Relaxed structures from a DFT study of Al(CH3)Br2 adsorbed on Mo(111)

They can include metastable forms and reference structures, such as a clean host or a free molecule. Learned potentials proposed many of the starting structures, and made any amorphous part.

A slab (AlBr2CH3Mo84), relaxed in rev-vdW-DF2 with the first 42 atoms held:
91
Lattice="11.7814 0 0 -5.8907 10.203 0 0 0 27.5" pbc="T T F"
Mo 9.257 0.486 6
Mo 1.683 1.943 6
Mo 5.891 3.401 6
Mo -1.683 4.859 6
Mo 2.525 6.316 6
Mo 6.732 7.774 6
Mo -0.841 9.231 6
Mo 6.732 0.972 6.909
Mo -0.841 2.429 6.909
Mo 3.366 3.887 6.909
Mo 7.574 5.344 6.909
Mo 0 6.802 6.909
Mo 4.208 8.26 6.909
Mo -3.366 9.717 6.909
Mo 0 0 7.818
Mo 4.208 1.458 7.818
Mo 8.415 2.915 7.818
Mo 0.842 4.373 7.818
Mo 5.049 5.83 7.818
Mo -2.525 7.288 7.818
Mo 1.683 8.745 7.818
Mo 9.257 0.486 8.727
Mo 1.683 1.943 8.727
Mo 5.891 3.401 8.727
Mo -1.683 4.859 8.727
Mo 2.525 6.316 8.727
Mo 6.732 7.774 8.727
Mo -0.841 9.231 8.727
Mo 6.732 0.972 9.636
Mo -0.841 2.429 9.636
Mo 3.366 3.887 9.636
Mo 7.574 5.344 9.636
Mo 0 6.802 9.636
Mo 4.208 8.26 9.636
Mo -3.366 9.717 9.636
Mo 0 0 10.545
Mo 4.208 1.458 10.545
Mo 8.415 2.915 10.545
Mo 0.842 4.373 10.545
Mo 5.049 5.83 10.545
Mo -2.525 7.288 10.545
Mo 1.683 8.745 10.545
Mo 9.258 0.48 11.466
Mo 1.678 1.946 11.467
Mo 5.89 3.4 11.465
Mo -1.679 4.861 11.466
Mo 2.52 6.318 11.466
Mo 6.738 7.777 11.466
Mo -0.841 9.228 11.469
Mo 6.731 0.966 12.401
Mo -0.843 2.427 12.393
Mo 3.363 3.885 12.399
Mo 7.575 5.34 12.405
Mo -0.004 6.799 12.403
Mo 4.205 8.252 12.393
Mo -3.366 9.712 12.397
Mo 8.416 2.913 13.245
Mo 5.043 5.831 13.245
Mo 4.2 1.455 13.251
Mo 0.848 4.37 13.293
Mo -2.541 7.279 13.294
Mo 1.676 8.754 13.29
Mo 5.888 10.2 13.291
Mo 5.89 3.397 14.216
Mo 9.254 0.504 14.278
Mo 1.703 1.926 14.28
Mo -1.691 4.838 14.277
Mo 2.53 6.327 14.273
Mo 6.701 7.745 14.275
Mo -0.871 9.242 14.281
Mo 6.724 0.979 15.033
Mo -0.843 2.428 15.018
Mo 3.375 3.889 15.034
Mo 7.557 5.32 15.045
Mo -0.011 6.803 15.015
Mo 4.201 8.254 15.018
Mo -3.375 9.708 15.022
Mo 0.84 4.371 15.735
Mo -2.545 7.273 15.739
Mo 1.663 8.752 15.734
Mo 5.886 10.193 15.733
Mo 8.475 2.894 15.839
Mo 5.004 5.884 15.838
Mo 4.181 1.439 15.853
Al 5.803 3.308 16.886
C 4.589 1.901 18.03
H 4.864 0.828 18.113
H 3.488 2.02 18.119
Br 7.895 2.92 18.367
Br 5.116 5.321 18.367
H 5.007 2.379 18.93

A slab (AlBr2CH3Mo84), relaxed in rev-vdW-DF2 with the first 42 atoms held:
91
Lattice="11.7814 0 0 -5.8907 10.203 0 0 0 27.5" pbc="T T F"
Mo 9.257 0.486 6
Mo 1.683 1.943 6
Mo 5.891 3.401 6
Mo -1.683 4.859 6
Mo 2.525 6.316 6
Mo 6.732 7.774 6
Mo -0.841 9.231 6
Mo 6.732 0.972 6.909
Mo -0.841 2.429 6.909
Mo 3.366 3.887 6.909
Mo 7.574 5.344 6.909
Mo 0 6.802 6.909
Mo 4.208 8.26 6.909
Mo -3.366 9.717 6.909
Mo 0 0 7.818
Mo 4.208 1.458 7.818
Mo 8.415 2.915 7.818
Mo 0.842 4.373 7.818
Mo 5.049 5.83 7.818
Mo -2.525 7.288 7.818
Mo 1.683 8.745 7.818
Mo 9.257 0.486 8.727
Mo 1.683 1.943 8.727
Mo 5.891 3.401 8.727
Mo -1.683 4.859 8.727
Mo 2.525 6.316 8.727
Mo 6.732 7.774 8.727
Mo -0.841 9.231 8.727
Mo 6.732 0.972 9.636
Mo -0.841 2.429 9.636
Mo 3.366 3.887 9.636
Mo 7.574 5.344 9.636
Mo 0 6.802 9.636
Mo 4.208 8.26 9.636
Mo -3.366 9.717 9.636
Mo 0 0 10.545
Mo 4.208 1.458 10.545
Mo 8.415 2.915 10.545
Mo 0.842 4.373 10.545
Mo 5.049 5.83 10.545
Mo -2.525 7.288 10.545
Mo 1.683 8.745 10.545
Mo 9.25 0.489 11.465
Mo 1.682 1.944 11.464
Mo 5.895 3.404 11.465
Mo -1.685 4.862 11.47
Mo 2.528 6.318 11.47
Mo 6.735 7.77 11.467
Mo -0.841 9.226 11.466
Mo 6.729 0.969 12.391
Mo -0.843 2.426 12.401
Mo 3.366 3.882 12.401
Mo 7.573 5.342 12.403
Mo -0.003 6.795 12.399
Mo 4.208 8.253 12.393
Mo -3.368 9.709 12.405
Mo 4.208 1.456 13.245
Mo 5.882 10.197 13.24
Mo 8.423 2.913 13.292
Mo 0.836 4.373 13.253
Mo 5.037 5.823 13.292
Mo -2.53 7.299 13.294
Mo 1.676 8.742 13.29
Mo 1.681 1.934 14.216
Mo 9.268 0.47 14.272
Mo 5.891 3.382 14.269
Mo -1.667 4.871 14.284
Mo 2.491 6.295 14.283
Mo 6.713 7.783 14.28
Mo -0.856 9.261 14.28
Mo 6.726 0.971 15.017
Mo -0.837 2.418 15.033
Mo 3.361 3.868 15.031
Mo 7.57 5.341 15.015
Mo -0.008 6.802 15.024
Mo 4.201 8.254 15.018
Mo -3.384 9.734 15.049
Mo 8.417 2.913 15.736
Mo 5.036 5.818 15.735
Mo -2.541 7.298 15.739
Mo 1.668 8.741 15.733
Mo 4.268 1.444 15.842
Mo 0.822 4.383 15.848
Mo 5.827 10.148 15.841
Al 1.628 2.039 16.885
C 1.014 3.792 18.029
H -0.048 4.116 18.101
H 1.689 4.665 18.144
Br 0.245 0.411 18.369
Br 3.712 1.635 18.367
H 1.181 3.169 18.922

A slab (AlBr2CH3Mo84), relaxed in rev-vdW-DF2 with the first 42 atoms held:
91
Lattice="11.7814 0 0 -5.8907 10.203 0 0 0 27.5" pbc="T T F"
Mo 9.257 0.486 6
Mo 1.683 1.943 6
Mo 5.891 3.401 6
Mo -1.683 4.859 6
Mo 2.525 6.316 6
Mo 6.732 7.774 6
Mo -0.841 9.231 6
Mo 6.732 0.972 6.909
Mo -0.841 2.429 6.909
Mo 3.366 3.887 6.909
Mo 7.574 5.344 6.909
Mo 0 6.802 6.909
Mo 4.208 8.26 6.909
Mo -3.366 9.717 6.909
Mo 0 0 7.818
Mo 4.208 1.458 7.818
Mo 8.415 2.915 7.818
Mo 0.842 4.373 7.818
Mo 5.049 5.83 7.818
Mo -2.525 7.288 7.818
Mo 1.683 8.745 7.818
Mo 9.257 0.486 8.727
Mo 1.683 1.943 8.727
Mo 5.891 3.401 8.727
Mo -1.683 4.859 8.727
Mo 2.525 6.316 8.727
Mo 6.732 7.774 8.727
Mo -0.841 9.231 8.727
Mo 6.732 0.972 9.636
Mo -0.841 2.429 9.636
Mo 3.366 3.887 9.636
Mo 7.574 5.344 9.636
Mo 0 6.802 9.636
Mo 4.208 8.26 9.636
Mo -3.366 9.717 9.636
Mo 0 0 10.545
Mo 4.208 1.458 10.545
Mo 8.415 2.915 10.545
Mo 0.842 4.373 10.545
Mo 5.049 5.83 10.545
Mo -2.525 7.288 10.545
Mo 1.683 8.745 10.545
Mo 9.262 0.482 11.462
Mo 1.677 1.944 11.467
Mo 5.888 3.408 11.459
Mo -1.679 4.863 11.469
Mo 2.525 6.313 11.472
Mo 6.732 7.774 11.475
Mo -0.845 9.226 11.464
Mo 6.731 0.968 12.316
Mo -0.851 2.427 12.403
Mo 3.363 3.874 12.4
Mo 7.577 5.334 12.402
Mo 0.006 6.801 12.402
Mo 4.198 8.252 12.402
Mo -3.365 9.718 12.405
Mo 4.216 1.454 13.253
Mo 8.402 2.903 13.25
Mo 0.837 4.37 13.302
Mo 5.043 5.829 13.298
Mo -2.53 7.285 13.299
Mo 1.673 8.759 13.268
Mo 5.886 10.199 13.298
Mo 9.248 0.48 14.238
Mo 5.881 3.401 14.233
Mo -0.846 9.227 14.241
Mo 1.698 1.935 14.276
Mo -1.707 4.835 14.277
Mo 2.509 6.327 14.283
Mo 6.727 7.769 14.297
Mo 6.721 0.98 14.965
Mo -0.878 2.424 15.026
Mo 3.375 3.853 15.029
Mo 7.574 5.296 15.032
Mo 0.005 6.82 15.03
Mo 4.165 8.264 15.034
Mo -3.342 9.738 15.035
Mo 0.83 4.367 15.736
Mo 5.036 5.829 15.737
Mo -2.534 7.272 15.735
Mo 5.886 10.197 15.735
Mo 4.216 1.45 15.844
Mo 8.383 2.889 15.843
Mo 1.68 8.729 15.862
Al 6.791 0.725 17.503
H 0.881 8.219 18.067
H 2.59 8.843 18.152
C 1.517 9.115 18.252
Br 4.588 1.142 18.5
Br 8.268 2.409 18.5
H 1.377 9.331 19.326
